Relaxed structures from a DFT study of gaseous OsOF; name: fluorooxoosmium

They can include metastable forms and fragments. An ion may have rearranged or come apart. Learned potentials proposed many of the starting structures.

The neutral form of OsOF (1 F, 1 O and 1 Os atoms, doublet), relaxed in ωB97X-D3(BJ):
3
pbc="F F F"
Os -0.039 -0.055 -0.015
O -0.998 -1.327 -0.406
F 1.037 1.382 0.42

The cation of OsOF (1 F, 1 O and 1 Os atoms, charge +1, singlet), relaxed in ωB97X-D3(BJ):
3
pbc="F F F"
Os 0.082 -0.182 0.108
O -1.038 -1.195 -0.456
F 0.957 1.377 0.348

The anion of OsOF (1 F, 1 O and 1 Os atoms, charge -1, singlet), relaxed in ωB97X-D3(BJ):
3
pbc="F F F"
Os -0.042 -0.056 -0.016
O -1.016 -1.354 -0.397
F 1.058 1.41 0.414
